Relaxed structures: Fd-3m LaPt2(100) on R-3m Bi(0001)

3 cells of LaPt2(100) on 5 of Bi(0001), with [001] along [10-10]; the film is strained by +0.4% and −3.4% in the plane and +2.1% along its normal. The learned potential PET-MAD placed the film on the substrate, for up to three pairs of terminations. DFT then relaxed up to 6 Å on each side of the interface, with the rest of the substrate held and the rest of the film rigid, and the same atoms of each slab alone.

The interface (30 Bi, 18 La and 36 Pt atoms), relaxed in r2SCAN+rVV10:
84
Lattice="0 7.8353 0 -11.3092 -3.9176 0 0 0 35.84" pbc="T T F"
Bi -6.792 -1.302 6.582
Bi -9.053 2.616 6.582
Bi -4.53 2.616 6.582
Bi -0.006 2.616 6.582
Bi -2.268 6.534 6.582
Bi -9.055 0.007 8.182
Bi -4.531 0.007 8.182
Bi -0.007 0.007 8.182
Bi -6.793 3.924 8.182
Bi -2.269 3.924 8.182
Bi -9.05 -2.613 10.729
Bi -6.788 1.305 10.729
Bi -2.265 1.305 10.729
Bi -4.527 5.223 10.729
Bi -0.003 5.223 10.729
Bi -6.772 -1.327 12.343
Bi -9.05 2.618 12.316
Bi -4.52 2.592 12.394
Bi -0.025 2.599 12.36
Bi -2.292 6.533 12.351
Bi -4.539 -0.078 14.516
Bi -2.273 4.062 14.939
Bi -7.301 1.361 15.04
Bi -10.503 0.567 15.174
Bi -6 4.238 15.279
Bi -1.654 1.041 15.423
Bi -9.795 -2.179 16.352
La -3.699 6.146 17.264
Bi -7.209 -0.78 17.436
Bi -4.367 2.549 17.384
Bi -0.222 6.615 17.395
La -8.084 3.125 17.837
La -0.939 3.16 18.136
Pt -9.386 -1.64 19.29
Pt -0.131 0.517 19.617
Pt -3.763 4.298 19.556
Pt -1.901 6.232 19.579
Pt -7.719 0.611 19.704
Pt -5.88 2.558 19.672
La -3.098 1.22 20.265
La -10.358 1.493 20.425
La -6.56 5.474 20.396
Pt 0 2.563 21.377
Pt -9.437 4.487 21.506
Pt -3.838 6.36 21.48
Pt -5.753 0.514 21.611
Pt -7.63 2.495 21.648
Pt -1.965 4.37 21.589
La -0.981 7.395 22.423
La -8.569 -0.507 22.489
La -4.721 3.418 22.479
Pt -1.866 2.389 23.443
Pt -5.674 -1.5 23.492
Pt -3.773 0.468 23.474
Pt -9.514 2.495 23.51
Pt -7.581 4.429 23.509
Pt -0.022 4.4 23.478
La -10.393 -2.45 24.483
La -6.624 1.468 24.483
La -2.854 5.385 24.483
Pt -9.457 0.478 25.443
Pt -1.917 0.478 25.443
Pt -5.687 4.395 25.443
Pt -7.554 -1.479 25.454
Pt -3.784 2.439 25.454
Pt -0.015 6.357 25.454
La -4.745 -0.495 26.561
La -8.515 3.423 26.561
La -0.976 3.423 26.561
Pt -9.443 -1.465 27.374
Pt -7.577 0.479 27.375
Pt -0.037 0.479 27.375
Pt -5.673 2.452 27.374
Pt -3.807 4.397 27.375
Pt -1.903 6.37 27.374
La -10.405 1.468 28.988
La -2.865 1.468 28.988
La -6.635 5.386 28.988
Pt -7.624 2.471 29.246
Pt -0.084 2.471 29.246
Pt -3.854 6.389 29.246
Pt -5.637 0.47 29.252
Pt -9.407 4.388 29.252
Pt -1.868 4.388 29.252

The strained slab of Fd-3m LaPt2(100) alone (18 La and 36 Pt atoms), relaxed in r2SCAN+rVV10:
54
Lattice="0 7.8353 0 -11.3092 -3.9176 0 0 0 25.6" pbc="T T F"
La -8.636 -1.208 6.76
La -7.038 2.686 7.126
Pt -9.069 4.27 8.216
La -4.409 -0.46 8.303
Pt -7.332 0.419 8.826
La -1.53 2.153 8.888
Pt -5.21 2.227 9.088
Pt -3.895 4.489 9.141
Pt -1.839 6.816 9.209
Pt -9.574 -1.062 9.282
La -10.296 1.825 9.457
La -6.763 5.198 9.977
Pt -7.525 2.424 10.929
Pt -1.773 4.473 10.928
Pt -9.476 4.412 11.029
Pt -5.692 0.35 11.054
Pt -3.759 6.327 11.135
Pt -0.038 2.439 11.167
La -4.455 3.211 11.794
La -1.052 -0.324 11.873
La -8.504 -0.314 11.966
Pt -9.454 2.45 12.936
Pt -5.699 -1.523 12.987
Pt -7.513 4.355 12.991
Pt -0.045 4.487 13.005
Pt -3.82 0.47 13.063
Pt -1.881 2.479 13.069
La -10.359 -2.427 13.988
La -6.589 1.491 13.988
La -2.82 5.408 13.988
Pt -9.423 0.501 14.948
Pt -1.883 0.501 14.948
Pt -5.653 4.418 14.948
Pt -7.52 -1.456 14.959
Pt -11.29 2.462 14.959
Pt -3.75 2.462 14.959
La -4.711 -0.472 16.066
La -8.481 3.446 16.066
La -0.942 3.446 16.066
Pt -9.409 -1.442 16.879
Pt -7.543 0.502 16.88
Pt -0.003 0.502 16.88
Pt -5.639 2.475 16.879
Pt -3.773 4.42 16.88
Pt -1.869 6.393 16.879
La -10.37 1.491 18.493
La -2.831 1.491 18.493
La -6.601 5.408 18.493
Pt -5.603 0.493 18.757
Pt -7.59 2.494 18.75
Pt -0.05 2.494 18.75
Pt -9.373 4.411 18.757
Pt -1.834 4.411 18.757
Pt -3.82 6.412 18.75

The interface (30 Bi, 18 La and 36 Pt atoms), relaxed in r2SCAN+rVV10:
84
Lattice="0 7.8353 0 -11.3092 -3.9176 0 0 0 35.84" pbc="T T F"
Bi -6.792 -1.302 6.557
Bi -9.053 2.616 6.557
Bi -4.53 2.616 6.557
Bi -0.006 2.616 6.557
Bi -2.268 6.534 6.557
Bi -9.055 0.007 8.157
Bi -4.531 0.007 8.157
Bi -0.007 0.007 8.157
Bi -6.793 3.924 8.157
Bi -2.269 3.924 8.157
Bi -9.05 -2.613 10.704
Bi -6.788 1.305 10.704
Bi -2.265 1.305 10.704
Bi -4.527 5.223 10.704
Bi -0.003 5.223 10.704
Bi -6.766 -1.331 12.34
Bi -9.071 2.619 12.311
Bi -4.525 2.612 12.332
Bi -0.005 2.606 12.294
Bi -2.291 6.522 12.365
Bi -7.68 1.118 14.911
Bi -0.508 4.414 14.916
Bi -0.119 7.688 15.128
Bi -4.259 -1.029 15.265
Bi -5.928 3.708 15.37
Bi -8.64 -2.325 15.549
Bi -2.866 1.717 15.451
Bi -9.654 1.311 17.31
Bi -2.619 4.885 17.319
Bi -6.081 0.504 17.504
La -0.126 2.32 17.565
Pt -4.385 2.797 17.772
Pt -0.279 7.146 17.833
Pt -8.405 -1.164 18.053
La -7.177 3.947 18.499
La -3.069 0.034 18.589
Pt -6.184 -1.124 19.833
Pt -8.001 0.962 19.82
Pt -2.387 2.794 19.78
Pt -4.26 4.806 19.774
Pt -9.859 2.93 19.888
Pt -0.484 0.838 20.02
La -1.164 5.48 20.413
La -9.118 -1.939 20.717
La -5.255 1.879 20.667
Pt -4.172 -1.054 21.672
Pt -7.967 2.893 21.759
Pt -0.511 2.885 21.798
Pt -6.126 4.841 21.8
Pt -9.84 0.926 21.862
Pt -2.413 0.951 21.858
La -7.043 -0.094 22.715
La -3.321 3.903 22.683
La -10.887 3.775 22.757
Pt -9.938 -1.072 23.744
Pt -4.283 0.886 23.744
Pt -6.168 2.845 23.744
Pt -8.053 4.803 23.744
Pt -0.513 4.803 23.744
Pt -2.399 6.763 23.744
La -9.012 1.851 24.744
La -1.472 1.851 24.744
La -5.242 5.769 24.744
Pt -9.918 -2.992 25.744
Pt -8.03 -1.049 25.726
Pt -6.149 0.925 25.744
Pt -4.26 2.869 25.726
Pt -2.379 4.843 25.744
Pt -0.491 6.786 25.726
La -10.937 -0.117 26.732
La -3.397 -0.117 26.732
La -7.167 3.8 26.732
Pt -6.113 -1.018 27.702
Pt -8.038 0.946 27.675
Pt -0.498 0.946 27.675
Pt -9.883 2.899 27.702
Pt -2.343 2.899 27.702
Pt -4.268 4.864 27.675
La -9.201 -2.187 28.982
La -5.432 1.731 28.982
La -1.662 5.649 28.982
Pt -10.205 0.669 29.265
Pt -2.666 0.669 29.265
Pt -6.436 4.587 29.265

The strained slab of Fd-3m LaPt2(100) alone (18 La and 36 Pt atoms), relaxed in r2SCAN+rVV10:
54
Lattice="0 7.8353 0 -11.3092 -3.9176 0 0 0 25.6" pbc="T T F"
La -10.322 -2.981 6.802
Pt -8.408 -1.162 7.724
Pt -0.716 6.734 7.667
Pt -4.457 2.497 7.837
La -6.881 3.929 8.174
La -3.257 -0.368 8.452
La -11.18 0.385 8.633
Pt -9.673 3.074 9.146
Pt -7.943 0.998 9.339
Pt -0.438 1.087 9.29
Pt -6.234 -1.069 9.396
Pt -2.387 2.916 9.421
Pt -4.213 4.832 9.36
La -9.034 -2.062 10.352
La -5.25 1.83 10.408
Pt -4.287 -1.005 11.328
Pt -9.865 0.894 11.339
Pt -2.379 0.916 11.328
Pt -8.032 2.897 11.319
Pt -6.114 4.81 11.342
Pt -0.471 2.868 11.36
La -11.136 3.522 11.915
La -3.097 4.097 12.051
La -7.107 -0.108 12.323
Pt -9.909 -1.058 13.297
Pt -4.254 0.9 13.297
Pt -6.139 2.859 13.297
Pt -8.023 4.818 13.297
Pt -0.484 4.818 13.297
Pt -2.369 6.777 13.297
La -8.982 1.865 14.297
La -1.443 1.865 14.297
La -5.212 5.783 14.297
Pt -9.889 -2.978 15.297
Pt -8 -1.035 15.279
Pt -6.119 0.94 15.297
Pt -4.231 2.883 15.279
Pt -2.349 4.857 15.297
Pt -0.461 6.8 15.279
La -10.907 -0.103 16.285
La -3.368 -0.103 16.285
La -7.137 3.814 16.285
Pt -8.008 0.961 17.228
Pt -0.469 0.961 17.228
Pt -4.238 4.878 17.228
Pt -6.083 -1.004 17.255
Pt -9.853 2.913 17.255
Pt -2.314 2.913 17.255
La -9.172 -2.173 18.534
La -5.402 1.745 18.534
La -1.632 5.663 18.534
Pt -10.176 0.684 18.818
Pt -2.636 0.684 18.818
Pt -6.406 4.601 18.818

The interface (30 Bi, 18 La and 36 Pt atoms), relaxed in r2SCAN+rVV10:
84
Lattice="0 7.8353 0 -11.3092 -3.9176 0 0 0 36" pbc="T T F"
Bi -6.792 -1.302 6.553
Bi -9.053 2.616 6.553
Bi -4.53 2.616 6.553
Bi -0.006 2.616 6.553
Bi -2.268 6.534 6.553
Bi -9.055 0.007 8.153
Bi -4.531 0.007 8.153
Bi -0.007 0.007 8.153
Bi -6.793 3.924 8.153
Bi -2.269 3.924 8.153
Bi -9.05 -2.613 10.7
Bi -6.788 1.305 10.7
Bi -2.265 1.305 10.7
Bi -4.527 5.223 10.7
Bi -0.003 5.223 10.7
Bi -11.308 -1.303 12.311
Bi -6.795 -1.314 12.345
Bi -9.043 2.609 12.314
Bi -2.278 6.507 12.309
Bi -4.552 2.624 12.353
Bi -9.187 0.035 14.62
Bi -6.824 3.932 14.555
Bi -4.397 0.005 14.669
Bi -0.198 7.742 14.692
Bi -1.93 3.735 14.948
Bi -4.433 5.093 16.073
Bi -9.255 -2.598 16.181
Bi -6.777 1.288 16.156
Bi -11.181 1.476 16.607
Bi -2.244 1.018 16.663
Pt -0.079 0.424 18.533
Pt -5.78 2.444 18.508
Pt -2.008 6.339 18.54
Pt -9.618 -1.438 18.621
Pt -7.697 0.438 18.582
Pt -3.927 4.393 18.63
La -4.817 -0.463 18.83
La -1.167 3.377 19.022
La -8.579 3.395 19.075
Pt -7.665 -1.516 20.48
Pt -9.563 0.45 20.517
Pt -2.019 0.446 20.478
Pt -3.887 2.408 20.454
Pt -5.827 4.321 20.521
Pt -0.127 6.316 20.482
La -10.533 -2.495 21.328
La -6.704 1.391 21.322
La -2.983 5.399 21.353
Pt -5.808 -1.519 22.426
Pt -3.926 0.454 22.4
Pt -9.559 2.406 22.418
Pt -2.048 2.422 22.413
Pt -7.713 4.379 22.422
Pt -0.161 4.369 22.412
La -8.651 -0.54 23.375
La -4.881 3.379 23.377
La -1.095 7.307 23.371
Pt -5.799 0.457 24.386
Pt -7.668 2.428 24.38
Pt -0.129 2.428 24.38
Pt -9.569 4.375 24.386
Pt -2.029 4.375 24.386
Pt -3.899 6.346 24.38
La -10.505 1.463 25.341
La -2.965 1.463 25.341
La -6.735 5.38 25.341
Pt -7.774 0.428 26.301
Pt -0.235 0.428 26.301
Pt -4.004 4.346 26.301
Pt -9.615 -1.604 26.473
Pt -5.845 2.314 26.473
Pt -2.076 6.231 26.473
La -4.842 -0.466 27.357
La -8.612 3.452 27.357
La -1.073 3.452 27.357
Pt -7.581 -1.465 28.338
Pt -9.676 0.442 28.316
Pt -2.136 0.442 28.316
Pt -3.811 2.453 28.338
Pt -5.906 4.36 28.316
Pt -0.041 6.37 28.338
La -11.005 -2.891 29.424
La -7.235 1.026 29.424
La -3.466 4.944 29.424

The strained slab of Fd-3m LaPt2(100) alone (18 La and 36 Pt atoms), relaxed in r2SCAN+rVV10:
54
Lattice="0 7.8353 0 -11.3092 -3.9176 0 0 0 24" pbc="T T F"
Pt -9.637 -1.51 6.615
Pt -7.625 0.412 6.618
Pt -0.086 0.411 6.618
Pt -5.867 2.408 6.614
Pt -3.856 4.33 6.617
Pt -2.098 6.325 6.615
La -4.872 -0.551 6.915
La -8.64 3.37 6.909
La -1.107 3.358 6.91
Pt -7.707 -1.558 8.474
Pt -9.558 0.452 8.483
Pt -2.018 0.452 8.483
Pt -3.939 2.358 8.473
Pt -5.787 4.371 8.483
Pt -0.168 6.276 8.473
La -10.522 -2.507 9.314
La -6.753 1.412 9.313
La -2.982 5.328 9.313
Pt -5.824 -1.513 10.402
Pt -3.908 0.429 10.414
Pt -9.595 2.405 10.402
Pt -2.055 2.404 10.402
Pt -7.677 4.347 10.414
Pt -0.138 4.347 10.414
La -8.651 -0.555 11.37
La -4.882 3.362 11.371
La -1.112 7.279 11.37
Pt -5.805 0.439 12.375
Pt -7.675 2.41 12.369
Pt -0.135 2.41 12.369
Pt -9.575 4.356 12.375
Pt -2.035 4.356 12.375
Pt -3.905 6.328 12.369
La -10.511 1.444 13.33
La -2.971 1.444 13.33
La -6.741 5.362 13.33
Pt -7.78 0.41 14.29
Pt -0.241 0.41 14.29
Pt -4.011 4.328 14.29
Pt -9.622 -1.622 14.462
Pt -5.852 2.296 14.462
Pt -2.082 6.213 14.462
La -4.849 -0.484 15.346
La -8.618 3.434 15.346
La -1.079 3.434 15.346
Pt -7.587 -1.483 16.327
Pt -9.682 0.424 16.305
Pt -2.143 0.424 16.305
Pt -3.817 2.434 16.327
Pt -5.912 4.342 16.305
Pt -0.048 6.352 16.327
La -11.011 -2.909 17.413
La -7.242 1.008 17.413
La -3.472 4.926 17.413
